Relaxed surfaces of Cu2HgGeS4 (Pmn21)

Miller indices refer to the conventional cell with roughly a = 7.7 Å, b = 6.5 Å, c = 6.3 Å. A slab's termination, or an adsorbate's site, needn't be the most stable one. Unless it was free, the lattice is the bulk crystal's, which may come from another functional.

A (110) slab (12 Cu, 6 Ge, 6 Hg and 24 S atoms), relaxed in r2SCAN+rVV10:
48
Lattice="6.293 0 0 0 10.0569 0 0 0 28.1102" pbc="T T F"
S 3.682 0.253 7.019
S 0.982 7.761 7.547
Hg 6.019 9.871 7.566
Cu 3.06 8.416 8.023
S 3.963 3.676 8.24
Ge 3.203 1.679 8.701
S 0.941 1.716 8.774
Cu 6.049 3.584 8.902
S 4.158 6.994 9.292
Ge 0.101 7.155 9.515
Cu 3.259 4.995 9.945
S 0.972 5.139 9.882
Cu 0.017 0.772 10.634
S 4.037 0.95 10.671
Hg 3.154 8.622 11.05
S 0.607 8.648 11.127
S 3.766 4.349 12.069
Hg 0.002 4.334 12.16
S 0.906 1.95 12.423
Cu 3.17 2.166 12.404
Cu 0.033 7.907 13.206
S 4.047 7.842 13.34
Ge 3.205 5.798 13.698
S 0.968 5.943 13.873
S 4.114 1.191 14.237
Ge 0.058 1.335 14.412
S 0.901 9.349 14.77
Cu 3.179 9.283 14.904
Cu 0.023 4.967 15.706
S 4.052 5.183 15.687
S 0.619 2.785 16.041
Hg 3.149 2.8 15.951
S 3.754 8.542 16.983
Hg 0.008 8.568 17.06
S 0.89 6.184 17.439
Cu 3.163 6.361 17.476
S 4.119 1.994 18.228
Cu 0.112 2.139 18.166
Ge 3.247 10.035 18.596
S 1.012 0.139 18.818
Cu 2.903 3.55 19.208
S 4.088 5.417 19.336
Ge 0.056 5.455 19.409
S 0.816 3.457 19.87
Cu 6.206 8.775 20.087
Hg 2.872 7.319 20.544
S 4.129 9.43 20.564
S 0.536 6.88 21.091

A (010) slab (8 Cu, 4 Ge, 4 Hg and 16 S atoms), relaxed in r2SCAN+rVV10:
32
Lattice="6.293 0 0 0 7.6683 0 0 0 25.135" pbc="T T F"
S 0.89 1.763 7.027
S 0.89 5.906 7.027
S 4.137 0 7.766
Cu 2.97 1.861 7.76
Cu 2.97 5.808 7.76
Ge 0.084 0 8.114
Hg 0.091 3.834 8.258
S 3.807 3.834 8.361
Hg 3.13 0 10.213
S 0.58 0 10.326
Ge 3.192 3.834 10.528
S 0.958 3.834 10.686
Cu 0.02 1.91 11.45
Cu 0.02 5.758 11.45
S 4.036 2.037 11.559
S 4.036 5.631 11.559
S 0.889 1.797 13.576
S 0.889 5.871 13.576
Cu 3.166 1.924 13.685
Cu 3.166 5.745 13.685
S 4.104 0 14.449
Ge 0.046 0 14.607
S 3.726 3.834 14.809
Hg 6.276 3.834 14.922
S 0.661 0 16.774
Hg 3.238 0 16.877
Ge 3.23 3.834 17.021
Cu 6.117 1.974 17.375
S 0.99 3.834 17.369
Cu 6.117 5.695 17.375
S 4.036 2.071 18.108
S 4.036 5.597 18.108

A (101) slab (12 Cu, 6 Ge, 6 Hg and 24 S atoms), relaxed in r2SCAN+rVV10 with the first 20 atoms held:
48
Lattice="6.5068 0 0 0 9.9199 0 0 0 28.7338" pbc="T T F"
S 1.009 4.795 11.323
S 5.497 9.755 11.323
Hg 4.262 2.011 11.935
Hg 2.244 6.971 11.935
S 1.892 1.399 12.681
S 4.615 6.358 12.681
Cu 1.107 3.476 13.178
Cu 5.4 8.436 13.178
S 5.497 3.035 13.949
S 1.009 7.995 13.949
Ge 4.407 4.939 14.411
Ge 2.099 9.899 14.411
S 2.226 4.588 14.838
S 4.281 9.548 14.838
Cu 5.4 1.473 15.605
Cu 1.107 6.433 15.605
S 1.009 0.803 16.188
S 5.497 5.763 16.188
Hg 2.244 2.979 16.799
Hg 4.262 7.939 16.799
S 4.789 0.171 7.643
S 2.019 5.4 7.731
Hg 2.677 1.163 7.966
Cu 5.202 2.1 8.735
Cu 1.108 7.119 8.845
S 5.42 6.889 8.909
S 0.909 2.18 9.117
Ge 2.078 4.178 9.457
Ge 4.52 8.754 9.544
S 4.249 3.642 9.985
S 2.263 8.634 9.955
Cu 1.089 0.539 10.742
Cu 5.428 5.533 10.709
S 4.603 2.363 17.579
S 1.891 7.316 17.569
Cu 5.351 4.483 18.064
Cu 1.294 9.495 18.105
S 5.616 9.02 18.666
S 0.996 3.98 18.781
Ge 4.384 0.858 19.279
Ge 1.929 5.962 19.398
S 4.204 5.777 19.738
S 2.368 0.339 19.952
Cu 1.029 2.069 19.969
Cu 5.759 7.35 20.074
Hg 4.698 3.735 20.798
S 5.605 1.58 21.088
S 0.971 6.606 21.204

A (011) slab (12 Cu, 6 Ge, 6 Hg and 24 S atoms), relaxed in r2SCAN+rVV10 with the first 18 atoms held:
48
Lattice="7.6683 0 0 0 9.0521 0 0 0 27.7106" pbc="T T F"
Cu 1.921 6.075 11.594
Cu 5.747 6.075 11.594
S 0 2.008 11.953
Cu 1.913 0.802 12.316
Cu 5.755 0.802 12.316
S 3.834 2.014 12.441
S 3.834 5.672 12.786
S 0 6.16 12.81
Hg 0 3.784 13.764
Ge 3.834 3.72 13.906
S 1.765 8.941 14.416
S 5.904 8.941 14.416
Hg 3.834 7.422 14.623
Ge 0 7.566 14.563
S 2.07 3.527 15.275
S 5.599 3.527 15.275
Cu 1.921 1.398 16.117
Cu 5.747 1.398 16.117
S 0.002 6.852 7.108
S 3.834 6.555 7.949
S 3.962 1.082 8.171
Cu 1.863 1.416 8.16
S 7.469 1.909 8.224
Cu 1.592 5.881 8.227
Cu 6.076 5.874 8.216
Hg 7.664 8.401 9.04
Ge 3.858 8.227 9.38
Hg 3.824 2.86 9.952
Ge 7.638 3.174 10.027
S 1.789 4.501 9.968
S 5.837 4.511 9.967
S 2.064 8.201 10.748
S 5.649 8.203 10.746
S 7.648 6.398 16.482
Cu 1.883 5.171 16.904
Cu 5.719 5.21 16.858
S 3.796 6.437 16.979
S 3.843 1.006 17.258
S 0.006 1.475 17.259
Hg 0.151 8.201 18.373
Ge 3.79 8.156 18.517
Hg 3.584 3.077 18.732
S 5.89 4.048 18.859
S 1.56 4.35 19.015
Ge 0.048 2.614 19.319
Cu 5.872 6.062 19.514
S 5.609 8.151 19.82
S 2.116 8.093 19.877

A (011) slab (12 Cu, 6 Ge, 6 Hg and 24 S atoms), relaxed in r2SCAN+rVV10 with the first 18 atoms held:
48
Lattice="7.6683 0 0 0 9.0521 0 0 0 27.7106" pbc="T T F"
Cu 1.921 6.075 11.594
Cu 5.747 6.075 11.594
S 0 2.008 11.953
Cu 1.913 0.802 12.316
Cu 5.755 0.802 12.316
S 3.834 2.014 12.441
S 3.834 5.672 12.786
S 0 6.16 12.81
Hg 0 3.784 13.764
Ge 3.834 3.72 13.906
S 1.765 8.941 14.416
S 5.904 8.941 14.416
Hg 3.834 7.422 14.623
Ge 0 7.566 14.563
S 2.07 3.527 15.275
S 5.599 3.527 15.275
Cu 1.921 1.398 16.117
Cu 5.747 1.398 16.117
S 0.015 6.553 7.244
S 3.844 6.698 7.878
S 3.961 1.132 8.196
Cu 1.853 1.411 8.164
S 7.455 1.876 8.222
Cu 1.824 5.881 8.231
Cu 5.872 5.876 8.213
Hg 7.667 8.359 8.923
Ge 3.867 8.289 9.417
Hg 3.808 2.882 10
Ge 7.626 3.164 10.022
S 1.776 4.501 9.969
S 5.831 4.511 9.968
S 2.053 8.205 10.741
S 5.674 8.207 10.737
S 7.648 6.4 16.478
Cu 1.883 5.17 16.907
Cu 5.721 5.207 16.86
S 3.796 6.437 16.976
S 3.844 1.003 17.26
S 0.005 1.473 17.258
Hg 0.158 8.202 18.376
Ge 3.794 8.155 18.517
Hg 3.574 3.073 18.731
S 5.884 4.043 18.859
S 1.554 4.349 19.018
Ge 0.044 2.61 19.32
Cu 5.874 6.055 19.515
S 5.615 8.144 19.818
S 2.122 8.083 19.879

A (113) slab (24 Cu, 12 Ge, 12 Hg and 48 S atoms), relaxed in r2SCAN+rVV10 with the first 37 atoms held:
96
Lattice="10.0569 0 0 2.5729 16.1598 0 0 0 25.5622" pbc="T T F"
Cu 7.876 1.596 10.624
S 9.132 3.512 10.764
Cu 3.468 8.941 10.934
S 5.693 2.175 11.006
Ge 4.282 0.428 11.144
S 2.51 11 11.077
Hg 9.891 7.72 11.416
S 9.112 10.174 11.363
S 5.65 8.812 11.616
Cu 3.321 15.466 11.592
S 2.231 1.045 11.807
Cu 6.385 6.661 11.898
Hg 9.872 14.382 12.015
S 8.833 0.264 12.2
Ge 2.852 5.559 12.391
S 2.211 7.707 12.406
Cu 6.239 13.186 12.556
S 7.495 15.102 12.696
Cu 9.315 4.371 12.866
S 4.056 13.765 12.938
S 8.357 6.431 13.009
Ge 2.645 12.018 13.076
Hg 5.681 3.15 13.348
S 4.902 5.604 13.295
S 1.44 4.242 13.548
Cu 9.168 10.896 13.524
S 10.651 12.635 13.739
Cu 2.175 2.092 13.83
Hg 5.662 9.813 13.947
S 7.196 11.854 14.132
Ge 8.699 0.989 14.323
S 8.058 3.138 14.338
Cu 2.029 8.616 14.488
S 3.285 10.532 14.628
Cu 7.678 15.962 14.798
S 4.147 1.861 14.941
S 9.903 9.195 14.87
S 8.363 3.994 7.138
S 4.039 11.206 7.127
S 4.232 3.073 7.399
S 1.695 1.687 7.637
Cu 9.655 2.238 7.626
Hg 6.056 1.627 7.76
Ge 2.596 9.823 7.807
S 10.572 10.325 7.776
Ge 11.296 14.553 8.015
Cu 9.172 8.734 8.345
S 7.107 9.581 8.284
S 8.184 0.724 8.498
Cu 4.747 15.998 8.629
Hg 5.937 7.495 8.694
S 3.283 7.985 8.788
S 9.776 6.729 9.01
Ge 8.45 4.862 9.099
S 6.888 15.645 9.12
Cu 1.853 6.379 9.286
Cu 4.84 3.765 9.414
Hg 4.003 12.395 9.384
S 3.162 14.737 9.439
Cu 7.829 13.692 9.615
S 9.997 13.419 9.662
Hg 1.361 2.651 9.927
S 6.357 5.431 9.885
Cu 10.588 11.219 9.917
S 2.925 4.741 10.303
Ge 7.056 10.175 10.469
S 6.359 12.294 10.482
Ge 8.533 7.419 15.052
S 0.714 0.939 15.171
Hg 3.639 14.432 15.407
Cu 4.88 6.151 15.516
S 9.879 15.827 15.514
S 6.388 7.929 15.563
Cu 10.664 13.641 15.858
Hg 1.367 5.202 16.015
S 2.97 7.258 16.01
S 6.26 14.616 16.005
Ge 7.031 12.539 16.29
Cu 7.927 3.99 16.538
S 9.108 6.012 16.627
Cu 0.687 2.305 16.904
S 5.748 4.633 16.904
Cu 3.45 11.294 16.946
Ge 4.326 2.948 16.955
Cu 5.833 9.464 16.987
Hg 10.235 10.574 17.039
S 2.433 13.324 17.141
S 9.038 12.725 17.232
Cu 6.907 15.955 17.495
Hg 7.31 1.243 17.576
S 2.317 3.574 17.702
S 5.666 11.484 17.674
Ge 3.713 8.507 17.785
S 9.006 2.821 18.146
S 2.164 10.011 18.368
S 4.973 1.498 18.572

A (012) slab (32 Cu, 16 Ge, 16 Hg and 64 S atoms), relaxed in r2SCAN+rVV10 with the first 50 atoms held:
128
Lattice="14.4553 0 0 0 15.3366 0 0 0 25.4707" pbc="T T F"
S 5.334 1.765 10.648
S 5.334 5.904 10.648
S 5.334 9.433 10.648
S 5.334 13.572 10.648
S 11.337 3.834 10.91
S 11.337 11.502 10.91
S 11.793 0 11.084
S 11.793 7.668 11.084
Hg 9.238 0 11.247
Hg 9.238 7.668 11.247
Ge 9.132 3.834 11.362
Ge 9.132 11.502 11.362
S 2.259 0 11.804
Cu 1.001 1.913 11.771
Cu 1.001 5.755 11.771
S 2.259 7.668 11.804
Cu 1.001 9.581 11.771
Cu 1.001 13.424 11.771
S 2.113 3.834 12.27
S 2.113 11.502 12.27
S 8.521 2.07 12.602
S 8.521 5.599 12.602
S 8.521 9.738 12.602
S 8.521 13.267 12.602
Cu 6.235 1.921 12.735
Cu 6.235 5.747 12.735
Cu 6.235 9.59 12.735
Cu 6.235 13.415 12.735
Ge 12.58 0 13.189
Hg 12.425 3.834 13.201
Ge 12.58 7.668 13.189
Hg 12.425 11.502 13.201
S 13.931 1.765 13.481
S 13.931 5.904 13.481
S 13.931 9.433 13.481
S 13.931 13.572 13.481
S 5.479 3.834 13.742
S 5.479 11.502 13.742
S 5.935 0 13.917
S 5.935 7.668 13.917
Hg 3.38 0 14.08
Hg 3.38 7.668 14.08
Ge 3.274 3.834 14.194
Ge 3.274 11.502 14.194
S 10.857 0 14.637
Cu 9.598 1.913 14.604
Cu 9.598 5.755 14.604
S 10.857 7.668 14.637
Cu 9.598 9.581 14.604
Cu 9.598 13.424 14.604
Ge 9.709 0.003 7.046
Ge 9.709 7.671 7.046
Hg 10.829 3.84 7.586
Hg 10.829 11.509 7.586
S 11.347 1.554 7.733
S 11.352 6.126 7.736
S 11.347 9.223 7.733
S 11.352 13.794 7.736
S 2.627 3.671 7.962
S 2.627 11.339 7.962
Ge 0.28 3.772 8.117
Cu 2.884 5.769 8.065
Ge 0.28 11.441 8.117
Cu 2.884 13.437 8.065
S 3.221 0.184 8.234
S 3.221 7.853 8.234
S 8.198 0.001 8.911
S 8.198 7.669 8.911
Hg 0.665 7.607 8.97
Hg 0.665 15.275 8.97
S 8.198 3.836 9.321
S 8.198 11.504 9.321
Cu 7.182 1.869 9.442
Cu 7.179 5.802 9.443
Cu 7.182 9.538 9.442
Cu 7.179 13.471 9.443
S 14.348 2.129 9.784
S 14.335 5.434 9.797
S 14.348 9.797 9.784
S 14.335 13.102 9.797
Cu 12.066 1.904 9.868
Cu 12.066 5.762 9.871
Cu 12.066 9.573 9.868
Cu 12.066 13.43 9.871
Hg 3.729 3.823 10.203
Hg 3.729 11.492 10.203
Ge 3.995 0.008 10.317
Ge 3.995 7.677 10.317
S 10.742 3.83 15.071
S 10.742 11.498 15.071
S 2.623 2.061 15.411
S 2.614 5.615 15.41
S 2.623 9.729 15.411
S 2.614 13.283 15.41
Cu 0.249 1.95 15.637
Cu 0.252 5.803 15.646
Cu 0.249 9.618 15.637
Cu 0.252 13.471 15.646
Ge 6.701 7.615 16.047
Ge 6.701 15.284 16.047
S 7.87 1.859 16.16
S 7.87 9.527 16.16
S 8.096 5.932 16.345
S 8.096 13.6 16.345
Hg 6.39 4.075 16.385
Hg 6.39 11.744 16.385
S 14.143 3.871 16.616
S 14.143 11.539 16.616
S 0.212 0.047 16.728
S 0.212 7.715 16.728
Cu 4.136 1.96 17.062
Ge 11.952 3.846 17.06
Cu 4.092 5.696 17.091
Cu 4.136 9.628 17.062
Ge 11.952 11.514 17.06
Cu 4.092 13.364 17.091
Hg 12.29 7.429 17.215
Hg 12.29 15.097 17.215
Cu 9.624 1.731 17.341
Cu 9.624 9.399 17.341
S 5.017 7.658 17.494
S 5.017 15.327 17.494
S 4.559 3.824 18.049
S 4.559 11.492 18.049
S 11.19 5.51 18.236
S 11.19 13.178 18.236
S 11.487 2.036 18.304
S 11.487 9.705 18.304

A (103) slab (24 Cu, 12 Ge, 12 Hg and 48 S atoms), relaxed in r2SCAN+rVV10 with the first 36 atoms held:
96
Lattice="6.5068 0 0 0 23.8501 0 0 0 26.0712" pbc="T T F"
S 1.009 8.865 10.908
S 5.497 20.79 10.908
Cu 1.107 1.021 11.117
Cu 5.4 12.946 11.117
S 4.615 10.846 11.51
S 1.892 22.771 11.51
Ge 4.407 2.859 11.645
Ge 2.099 14.784 11.645
S 5.497 0.933 12
S 1.009 12.858 12
Cu 1.107 4.711 12.126
Cu 5.4 16.636 12.126
S 2.226 2.713 12.178
S 4.281 14.638 12.178
Hg 4.262 6.573 12.602
Hg 2.244 18.498 12.602
S 5.497 4.337 12.931
S 1.009 16.262 12.931
Cu 1.107 8.417 13.14
Cu 5.4 20.342 13.14
S 1.892 6.318 13.533
S 4.615 18.243 13.533
Ge 4.407 10.256 13.668
Ge 2.099 22.181 13.668
S 5.497 8.329 14.023
S 1.009 20.254 14.023
Cu 5.4 0.182 14.149
Cu 1.107 12.107 14.149
S 2.226 10.11 14.202
S 4.281 22.035 14.202
Hg 2.244 2.044 14.625
Hg 4.262 13.969 14.625
S 5.497 11.733 14.955
S 1.009 23.658 14.955
Cu 5.4 3.889 15.163
Cu 1.107 15.814 15.163
Ge 4.416 11.85 7.045
Ge 2.09 23.775 7.045
S 2.121 7.952 7.403
S 4.386 19.878 7.403
Cu 0.965 9.804 7.645
Cu 5.542 21.729 7.645
S 5.294 9.899 7.827
S 1.213 21.824 7.827
S 2.154 11.679 8.001
S 4.353 23.604 8.001
Cu 5.452 1.522 8.641
Cu 1.055 13.447 8.641
S 1.139 1.28 8.827
S 5.368 13.205 8.827
Hg 1.976 3.522 8.982
Hg 4.531 15.447 8.982
S 4.599 3.44 9.458
Ge 2.144 7.517 9.498
S 1.908 15.365 9.458
Ge 4.363 19.442 9.498
Cu 5.37 5.517 9.704
Cu 1.136 17.442 9.704
S 1.065 5.548 9.983
Cu 5.47 9.343 9.976
S 5.442 17.473 9.983
Cu 1.037 21.268 9.976
S 4.302 7.356 10.195
S 2.205 19.281 10.195
Hg 2.292 11.113 10.46
Hg 4.215 23.038 10.46
S 4.604 1.788 15.574
S 1.903 13.713 15.574
Ge 2.001 5.821 15.727
Ge 4.506 17.746 15.727
S 1.022 3.806 16.043
S 5.485 15.731 16.043
S 4.268 5.784 16.108
S 2.239 17.709 16.108
Cu 5.456 7.811 16.246
Cu 1.051 19.736 16.246
Hg 2.42 9.425 16.8
Hg 4.087 21.35 16.8
S 0.991 7.213 17.06
S 5.516 19.138 17.06
Cu 5.308 11.258 17.26
Cu 1.199 23.183 17.26
Ge 4.427 1.008 17.737
Ge 2.08 12.933 17.737
S 4.636 9.184 17.75
S 1.871 21.109 17.75
Cu 1.014 2.506 17.892
Hg 4.663 4.329 17.923
Cu 5.493 14.431 17.892
Hg 1.844 16.254 17.923
S 0.934 11.099 18.053
S 5.573 23.024 18.053
S 2.352 0.891 18.48
S 4.155 12.816 18.48
S 5.577 2.503 19.077
S 0.93 14.428 19.077

A (013) slab (24 Cu, 12 Ge, 12 Hg and 48 S atoms), relaxed in r2SCAN+rVV10 with the first 36 atoms held:
96
Lattice="7.6683 0 0 0 20.5098 0 0 0 25.9837" pbc="T T F"
S 2.07 2.197 10.928
S 5.599 2.197 10.928
Cu 1.913 9.18 11.063
Cu 5.755 9.18 11.063
S 0 10.422 11.269
S 3.834 19.536 11.637
S 3.834 10.213 11.711
Hg 0 17.411 11.682
Ge 3.834 17.291 11.78
S 0 19.964 11.873
Hg 3.834 5.98 12.061
Ge 0 6.136 12.07
S 1.765 7.434 12.545
S 5.904 7.434 12.545
Cu 1.921 14.231 12.741
Cu 5.747 14.231 12.741
S 2.07 16.514 12.924
S 5.599 16.514 12.924
Cu 1.913 2.987 13.059
Cu 5.755 2.987 13.059
S 0 4.229 13.266
S 3.834 13.343 13.633
S 3.834 4.02 13.707
Hg 0 11.218 13.678
Ge 3.834 11.098 13.777
S 0 13.771 13.87
Hg 3.834 20.297 14.057
Ge 0 20.453 14.067
S 1.765 1.241 14.542
S 5.904 1.241 14.542
Cu 1.921 8.038 14.737
Cu 5.747 8.038 14.737
S 2.07 10.321 14.921
S 5.599 10.321 14.921
Cu 1.913 17.304 15.056
Cu 5.755 17.304 15.056
S 0 2.484 7.034
Ge 3.834 9.022 7.211
S 3.834 11.261 7.357
Cu 1.732 1.277 7.591
Cu 5.936 1.277 7.591
S 3.834 2.12 7.65
Ge 0 18.299 7.558
S 0 11.969 7.875
Hg 0 9.533 8.197
Hg 3.834 18.784 8.466
S 1.627 19.764 8.534
S 6.041 19.764 8.534
S 2.138 8.44 8.895
S 5.53 8.44 8.895
S 0 16.606 9.245
Cu 1.976 6.315 9.294
Cu 5.693 6.315 9.294
Hg 0 2.862 9.468
S 3.834 5.17 9.588
Hg 3.834 11.899 9.65
Ge 3.834 2.885 9.72
Cu 1.827 15.453 9.667
Cu 5.842 15.453 9.667
S 3.834 16.443 9.665
S 0 5.502 9.908
Ge 0 12.34 10.011
S 1.852 13.47 10.607
S 5.816 13.47 10.607
Cu 1.91 20.421 10.727
Cu 5.758 20.421 10.727
S 0 18.592 15.31
S 3.834 7.122 15.549
S 3.834 18.373 15.717
Hg 0 4.843 15.767
Ge 3.834 4.857 15.808
S 0 7.559 15.792
Ge 0 14.125 16.102
Hg 3.834 13.609 16.183
S 1.828 15.391 16.365
S 5.841 15.391 16.365
Cu 1.924 1.847 16.794
Cu 5.744 1.847 16.794
S 2.095 4.196 16.986
S 5.573 4.196 16.986
Cu 1.973 11.202 17.123
Cu 5.696 11.202 17.123
S 0 12.354 17.399
S 3.834 1.079 17.725
Hg 3.834 8.386 17.702
Cu 1.718 16.923 17.82
Cu 5.95 16.923 17.82
Ge 3.834 19.377 17.803
S 0 1.584 17.873
Ge 0 8.204 17.915
Hg 0 19.671 17.874
S 3.834 12.055 18.026
S 1.737 9.393 18.58
S 5.931 9.393 18.58
S 2.091 18.635 19.019
S 5.577 18.635 19.019

A (013) slab (24 Cu, 12 Ge, 12 Hg and 48 S atoms), relaxed in r2SCAN+rVV10 with the first 36 atoms held:
96
Lattice="7.6683 0 0 0 20.5098 0 0 0 25.9837" pbc="T T F"
S 2.07 2.197 10.928
S 5.599 2.197 10.928
Cu 1.913 9.18 11.063
Cu 5.755 9.18 11.063
S 0 10.422 11.269
S 3.834 19.536 11.637
S 3.834 10.213 11.711
Hg 0 17.411 11.682
Ge 3.834 17.291 11.78
S 0 19.964 11.873
Hg 3.834 5.98 12.061
Ge 0 6.136 12.07
S 1.765 7.434 12.545
S 5.904 7.434 12.545
Cu 1.921 14.231 12.741
Cu 5.747 14.231 12.741
S 2.07 16.514 12.924
S 5.599 16.514 12.924
Cu 1.913 2.987 13.059
Cu 5.755 2.987 13.059
S 0 4.229 13.266
S 3.834 13.343 13.633
S 3.834 4.02 13.707
Hg 0 11.218 13.678
Ge 3.834 11.098 13.777
S 0 13.771 13.87
Hg 3.834 20.297 14.057
Ge 0 20.453 14.067
S 1.765 1.241 14.542
S 5.904 1.241 14.542
Cu 1.921 8.038 14.737
Cu 5.747 8.038 14.737
S 2.07 10.321 14.921
S 5.599 10.321 14.921
Cu 1.913 17.304 15.056
Cu 5.755 17.304 15.056
S 0 2.352 7.014
Ge 3.834 9.016 7.269
S 3.834 11.252 7.365
Ge 0 18.313 7.55
Cu 1.792 1.272 7.596
Cu 5.877 1.272 7.596
S 3.834 2.15 7.664
S 0 11.989 7.875
Hg 0 9.553 8.184
Hg 3.834 18.773 8.465
S 1.633 19.762 8.532
S 6.035 19.762 8.532
S 2.124 8.437 8.897
S 5.544 8.437 8.897
S 0 16.615 9.24
Cu 1.967 6.309 9.301
Cu 5.701 6.309 9.301
Hg 0 2.857 9.43
S 3.834 5.178 9.587
Ge 3.834 2.898 9.739
Hg 3.834 11.913 9.655
Cu 1.822 15.458 9.668
Cu 5.846 15.458 9.668
S 3.834 16.439 9.667
S 0 5.484 9.912
Ge 0 12.343 10.013
S 1.852 13.476 10.608
S 5.817 13.476 10.608
Cu 1.911 20.423 10.722
Cu 5.757 20.423 10.722
S 0 18.592 15.311
S 3.834 7.122 15.549
S 3.834 18.371 15.712
Hg 0 4.852 15.766
Ge 3.834 4.859 15.808
S 0 7.558 15.789
Ge 0 14.122 16.103
Hg 3.834 13.611 16.195
S 1.827 15.39 16.367
S 5.841 15.39 16.367
Cu 1.92 1.851 16.788
Cu 5.748 1.851 16.788
S 2.095 4.2 16.984
S 5.573 4.2 16.984
Cu 1.964 11.195 17.123
Cu 5.705 11.195 17.123
S 0 12.345 17.387
S 3.834 1.081 17.697
Hg 3.834 8.388 17.708
Cu 1.713 16.933 17.814
Cu 5.955 16.933 17.814
Ge 3.834 19.384 17.792
S 0 1.607 17.862
Ge 0 8.181 17.925
Hg 0 19.692 17.864
S 3.834 12.027 18.012
S 1.733 9.386 18.576
S 5.935 9.386 18.576
S 2.09 18.647 19.009
S 5.579 18.647 19.009

A (001) slab (8 Cu, 4 Ge, 4 Hg and 16 S atoms), relaxed in r2SCAN+rVV10 with the first 16 atoms held:
32
Lattice="6.5068 0 0 0 7.6683 0 0 0 24.5449" pbc="T T F"
Hg 4.262 0 10.216
Cu 1.107 1.921 10.249
Cu 1.107 5.747 10.249
Ge 4.407 3.834 10.273
S 2.226 3.834 10.826
S 5.497 2.07 11.124
S 5.497 5.599 11.124
S 1.892 0 11.182
Ge 2.099 0 13.42
Cu 5.4 1.913 13.395
Hg 2.244 3.834 13.363
Cu 5.4 5.755 13.395
S 4.281 0 13.972
S 1.009 1.765 14.27
S 4.615 3.834 14.328
S 1.009 5.904 14.27
Ge 2.111 0 6.545
S 4.206 0 7.621
Hg 1.892 3.834 7.561
Cu 5.408 1.822 7.701
Cu 5.408 5.846 7.701
S 1.075 1.614 7.951
S 4.527 3.834 8.01
S 1.075 6.055 7.951
Cu 1.141 1.933 16.615
Ge 4.388 3.834 16.604
Cu 1.141 5.735 16.615
Hg 4.184 0 16.8
S 2.235 3.834 17.207
S 1.825 0 17.445
S 5.494 2.084 17.415
S 5.494 5.585 17.415

A (011) slab (12 Cu, 6 Ge, 6 Hg and 24 S atoms), relaxed in r2SCAN+rVV10 with the first 19 atoms held:
48
Lattice="7.6683 0 0 0 9.0521 0 0 0 27.351" pbc="T T F"
Cu 1.921 6.075 11.234
Cu 5.747 6.075 11.234
S 0 2.008 11.594
Cu 1.913 0.802 11.956
Cu 5.755 0.802 11.956
S 3.834 2.014 12.082
S 3.834 5.672 12.427
S 0 6.16 12.45
Hg 0 3.784 13.404
Ge 3.834 3.72 13.546
S 1.765 8.941 14.057
S 5.904 8.941 14.057
Ge 0 7.566 14.203
Hg 3.834 7.422 14.263
S 2.07 3.527 14.915
S 5.599 3.527 14.915
Cu 1.921 1.398 15.758
Cu 5.747 1.398 15.758
S 0 6.382 16.117
S 0 6.508 7.125
S 3.834 6.679 7.579
S 3.834 1.073 7.796
S 0 1.924 7.828
Cu 1.853 5.868 8.005
Cu 5.815 5.868 8.005
Hg 0 8.609 8.381
Ge 3.834 8.36 9.07
Hg 3.834 2.75 9.517
Ge 0 3.104 9.624
S 1.825 4.449 9.688
S 5.844 4.449 9.688
S 2.014 8.199 10.38
S 5.654 8.199 10.38
Cu 1.929 5.181 16.5
Cu 5.739 5.181 16.5
S 3.834 6.455 16.673
S 3.834 1.045 16.958
S 0 1.466 16.973
Hg 0 8.197 17.896
Ge 3.834 8.196 18.157
Hg 3.834 3.15 18.474
S 1.609 4.107 18.555
S 6.059 4.107 18.555
Ge 0 2.42 19.129
Cu 1.613 6.129 19.212
Cu 6.056 6.129 19.212
S 2.083 8.178 19.561
S 5.586 8.178 19.561

A (213) slab (24 Cu, 12 Ge, 12 Hg and 48 S atoms), relaxed in r2SCAN+rVV10 with the first 46 atoms held:
96
Lattice="11.8635 0 0 -2.1811 14.9466 0 0 0 25.1498" pbc="T T F"
S -0.101 3.891 10.621
S 6.012 6.596 10.612
Cu 10.834 1.799 10.712
Ge 10.273 5.572 10.748
Cu 9.738 9.268 10.716
S 5.403 10.708 10.686
Hg 9.232 12.927 10.66
S 0.691 0.284 10.807
S -0.819 11.127 10.83
S -0.597 7.572 10.948
Cu 4.332 2.621 10.995
Ge 3.823 6.32 11.005
Cu 3.236 10.089 10.999
Hg 2.623 13.903 10.997
S 2.92 8.087 12.065
S 3.731 4.452 12.242
Hg 7.844 3.125 12.431
S 8.194 9.035 12.392
S 2.444 11.74 12.382
S 4.015 0.906 12.457
Cu 7.265 6.944 12.483
Ge 6.704 10.717 12.519
Cu 6.169 14.412 12.487
S 9.657 1.325 12.601
S 8.986 5.428 12.578
S 7.698 12.716 12.718
Cu 1.848 0.287 12.77
Hg 1.235 4.101 12.767
Cu 0.763 7.765 12.766
Ge 0.254 11.464 12.776
S -0.649 13.232 13.836
S 0.162 9.597 14.012
S 1.056 1.938 14.153
S 0.447 6.051 14.228
Hg 4.275 8.269 14.202
S 4.625 14.18 14.162
Ge 5.316 0.915 14.289
Cu 4.781 4.61 14.258
S 5.417 10.573 14.348
Cu 3.696 12.089 14.254
S 6.088 6.469 14.372
Ge 10.73 1.662 14.547
S 6.31 2.914 14.489
Cu 10.143 5.432 14.541
Hg 9.53 9.246 14.538
Cu 9.058 12.91 14.537
Ge 8.632 11.514 6.968
S -1.37 14.602 7.244
S -1.015 12.481 7.252
Cu 10.689 0.047 8.18
S 7.712 12.954 8.525
Cu 8.976 7.588 8.581
S 8.862 9.691 8.603
S 9.647 1.856 8.762
S 9.111 5.472 8.835
S 1.531 13.801 8.811
S 3.073 2.344 8.976
S 2.148 10.363 8.956
Cu 0.425 11.808 8.952
Ge 2.112 0.368 9.054
Ge 7.539 1.245 9.112
S 2.761 6.009 9.071
Hg 1.389 8.134 9.264
Cu 1.796 4.042 9.507
Hg 6.677 8.787 9.513
Cu 7.177 4.888 9.775
Cu 5.971 12.626 9.782
S 6.452 2.905 10.265
S 5.091 14.464 10.552
S 9.941 3.455 15.655
S 8.287 14.755 15.719
S 9.344 7.067 15.836
S 2.993 4.279 15.871
Cu 6.77 10.03 16.029
S 8.687 11.223 16
Hg 1.201 13.408 15.968
S 4.088 0.851 16.146
Ge 1.695 6.184 16.095
Cu 1.265 9.751 16.073
S 2.637 11.493 16.141
Cu 2.135 2.043 16.166
Cu 7.772 3.333 16.195
S 2.812 8.051 16.298
Ge 7.162 6.916 16.382
Hg 4.937 4.644 17.14
Cu -1.877 14.888 17.098
Hg 7.613 0.934 17.275
Cu -0.953 7.608 17.3
Ge -1.393 11.27 17.317
Hg -0.064 3.545 17.532
S 6.376 8.505 17.563
S 7.202 4.977 17.652
S 0.442 5.981 17.92
S -0.189 9.568 17.869
S -0.738 13.194 17.979
S 1.195 1.635 18.176
